Relaxed structures: P63/mmc Ti(10-11) on I23 Bi12GeO20(110)

5 cells of Ti(10-11) on 1 of Bi12GeO20(110), with [4-51-3] along [1-1-1]; the film is strained by −2.4% and −4.3% in the plane and +4.5% along its normal. The learned potential PET-MAD placed the film on the substrate, for up to three pairs of terminations. DFT then relaxed up to 6 Å on each side of the interface, with the rest of the substrate held and the rest of the film rigid, and the same atoms of each slab alone.

The interface (Bi36Ge3O60Ti60), relaxed in r2SCAN+rVV10:
159
Lattice="8.7578 0 0 -2.9193 8.257 0 0 0 48" pbc="T T F"
Bi 3.986 3.894 6.884
O 4.579 6.088 7.187
O 2.211 4.739 7.488
O -1.004 3.807 7.58
O 2.108 8.01 7.721
Bi 6.62 5.677 8.024
Bi 2.961 0.207 8.079
O 3.488 2.208 8.234
O 5.245 4.147 8.668
Bi 2.96 6.446 8.71
O 0.713 0.889 8.842
Bi 0.623 3.514 8.826
Bi 6.081 2.1 9.186
O 0.503 5.673 9.353
O 6.378 6.574 10.109
O 3.364 0.032 10.181
Ge 0.044 0.052 10.21
O 7.042 0.07 10.245
O 7.624 3.202 10.278
O 5.091 2.379 11.055
Bi 0.081 6.318 11.276
Bi 2.974 1.863 11.361
Bi 4.885 4.929 11.596
O 0.633 0.744 11.72
O 2.174 6.314 11.882
O 0.747 4.045 12.108
Bi -0.931 2.827 12.405
Bi 3.039 8.068 12.621
O 6.607 4.652 12.763
O 3.513 0.578 12.937
O 3.687 3.736 12.989
O 4.696 6.641 13.028
Bi 1.988 4.601 13.842
Bi -2.164 7.536 13.765
O 8.131 0.593 14.618
O 1.776 2.512 14.579
O 2.293 7.633 14.671
O -0.735 3.651 14.844
Bi 3.675 1.426 14.986
Bi 5.895 4.193 15.202
O 6.432 6.185 15.525
O 2.293 0.031 15.698
O 3.51 4.964 15.932
Bi 0.119 2.151 16.019
Bi 3.675 7.552 16.235
Bi 0.119 6.295 16.346
O 6.432 1.494 16.525
O 3.51 2.458 17.379
O 1.147 4.128 17.379
Ge 2.919 4.128 17.379
O 6.348 4.128 17.379
O 1.776 7.361 17.379
O -0.735 6.563 18.233
Bi 5.895 2.211 18.412
Bi 5.895 5.982 18.523
Bi 1.988 0.829 18.738
O 3.51 4.964 18.826
O -0.735 2.172 19.06
O 3.687 8.126 19.233
Bi 1.988 6.955 19.556
Bi 0.119 3.94 19.771
O 3.687 0.524 19.914
O 6.432 4.706 20.087
O -2.151 7.864 20.14
O 1.776 2.512 20.178
Bi 3.675 3.408 20.916
Bi 7.827 0.472 20.993
O 4.696 6.641 21.73
O -0.627 3.505 21.821
O 2.293 4.722 21.768
O 2.184 7.78 21.995
Bi 6.594 5.554 22.137
Bi 2.976 0.064 22.352
O 3.502 2.062 22.678
O 5.162 4.181 22.821
O 0.612 0.634 23.052
Bi 3.043 6.232 23.142
Bi 6.039 2.311 23.47
Bi 0.666 3.521 23.484
O 0.566 5.717 23.593
O 3.122 0.057 24.545
O 7.517 3.465 24.471
O 7.172 0.153 24.64
Ge -2.742 8.181 24.586
O 6.274 6.429 24.695
O 5.115 1.948 25.434
Bi 0.115 6.319 25.563
Bi 2.804 1.779 25.727
O 2.158 6.982 25.839
O 0.886 0.712 25.978
O 1.189 4.33 26.001
Bi 6.149 0.421 26.484
Bi 5.848 4.966 26.498
Bi -0.039 3.084 27.384
Bi 2.947 5.316 27.439
O 3.592 0.835 27.744
O -0.839 6.623 28.469
O 8.296 0.112 28.584
O 5.486 3.398 28.594
Ti 4.378 1.977 29.043
Ti 6.171 6.812 29.241
Ti 0.051 8.01 29.339
Ti 6.695 0.262 29.615
Ti 2.09 3.597 29.639
Ti -0.183 5.202 29.595
Ti 0.501 1.379 29.731
Ti 6.981 3.077 29.833
Ti 4.638 4.687 29.811
Ti 2.287 6.29 29.998
Ti 4.916 0.244 31.689
Ti 2.633 1.824 31.669
Ti 6.685 5.116 31.725
Ti 0.318 3.497 31.834
Ti 4.385 6.859 31.77
Ti -1.806 7.888 31.896
Ti 7.494 1.323 32.099
Ti 5.129 2.922 32.082
Ti 0.46 6.298 32.096
Ti 2.85 4.594 32.172
Ti 3.094 0.069 34.06
Ti 0.786 1.691 34.076
Ti 7.193 3.351 34.096
Ti 4.868 5.003 34.099
Ti 2.512 6.676 34.062
Ti 5.645 1.16 34.36
Ti 3.309 2.811 34.36
Ti 0.974 4.462 34.36
Ti -1.362 6.114 34.36
Ti 5.061 7.765 34.36
Ti 7.683 1.562 36.396
Ti 5.347 3.213 36.396
Ti 3.012 4.864 36.396
Ti 0.676 6.516 36.396
Ti -1.659 8.167 36.396
Ti 3.803 1.034 36.654
Ti 1.468 2.685 36.654
Ti -0.868 4.337 36.654
Ti 5.555 5.988 36.654
Ti 3.219 7.639 36.654
Ti 5.856 1.462 38.697
Ti 3.521 3.113 38.697
Ti 1.186 4.764 38.697
Ti -1.15 6.416 38.697
Ti 5.273 8.067 38.697
Ti 1.974 0.934 39.059
Ti -0.361 2.586 39.059
Ti 6.061 4.237 39.059
Ti 3.726 5.888 39.059
Ti 1.391 7.54 39.059
Ti 4.064 1.415 40.882
Ti 1.729 3.067 40.882
Ti -0.607 4.718 40.882
Ti 5.816 6.369 40.882
Ti 3.48 8.021 40.882
Ti 0.179 0.878 41.184
Ti 6.601 2.529 41.184
Ti 4.266 4.181 41.184
Ti 1.931 5.832 41.184
Ti -0.405 7.484 41.184

The strained slab of P63/mmc Ti(10-11) alone (Ti60), relaxed in r2SCAN+rVV10:
60
Lattice="8.7578 0 0 -2.9193 8.257 0 0 0 25.6" pbc="T T F"
Ti 6.8 0.214 6.948
Ti 4.465 1.865 6.946
Ti 2.13 3.516 6.949
Ti -0.206 5.168 6.946
Ti 6.217 6.819 6.947
Ti 0.547 1.277 7.314
Ti 6.97 2.929 7.314
Ti 4.635 4.58 7.314
Ti 2.298 6.232 7.314
Ti -0.036 7.883 7.314
Ti 5.004 0.148 9.179
Ti 2.667 1.8 9.178
Ti 0.333 3.451 9.178
Ti 6.754 5.103 9.179
Ti 4.419 6.755 9.178
Ti 7.528 1.24 9.509
Ti 5.192 2.891 9.508
Ti 2.857 4.543 9.509
Ti 0.521 6.194 9.508
Ti -1.814 7.846 9.508
Ti 0.8 1.633 11.536
Ti 7.222 3.284 11.535
Ti 4.887 4.936 11.536
Ti 2.551 6.587 11.536
Ti 0.216 8.238 11.535
Ti 5.672 1.093 11.79
Ti 3.337 2.745 11.79
Ti 1.001 4.396 11.79
Ti -1.334 6.048 11.79
Ti 5.088 7.699 11.79
Ti 7.71 1.495 13.827
Ti 5.374 3.147 13.827
Ti 3.039 4.798 13.827
Ti 0.704 6.449 13.827
Ti -1.632 8.101 13.827
Ti 3.83 0.968 14.084
Ti 1.495 2.619 14.084
Ti -0.84 4.27 14.084
Ti 5.582 5.922 14.084
Ti 3.247 7.573 14.084
Ti 5.884 1.395 16.127
Ti 3.549 3.047 16.127
Ti 1.213 4.698 16.127
Ti -1.122 6.349 16.127
Ti 5.3 8.001 16.127
Ti 2.002 0.868 16.489
Ti -0.334 2.519 16.489
Ti 6.089 4.17 16.489
Ti 3.753 5.822 16.489
Ti 1.418 7.473 16.489
Ti 4.091 1.349 18.312
Ti 1.756 3 18.312
Ti -0.58 4.652 18.312
Ti 5.843 6.303 18.312
Ti 3.507 7.954 18.312
Ti 0.206 0.812 18.615
Ti 6.629 2.463 18.615
Ti 4.293 4.114 18.615
Ti 1.958 5.766 18.615
Ti -0.377 7.417 18.615
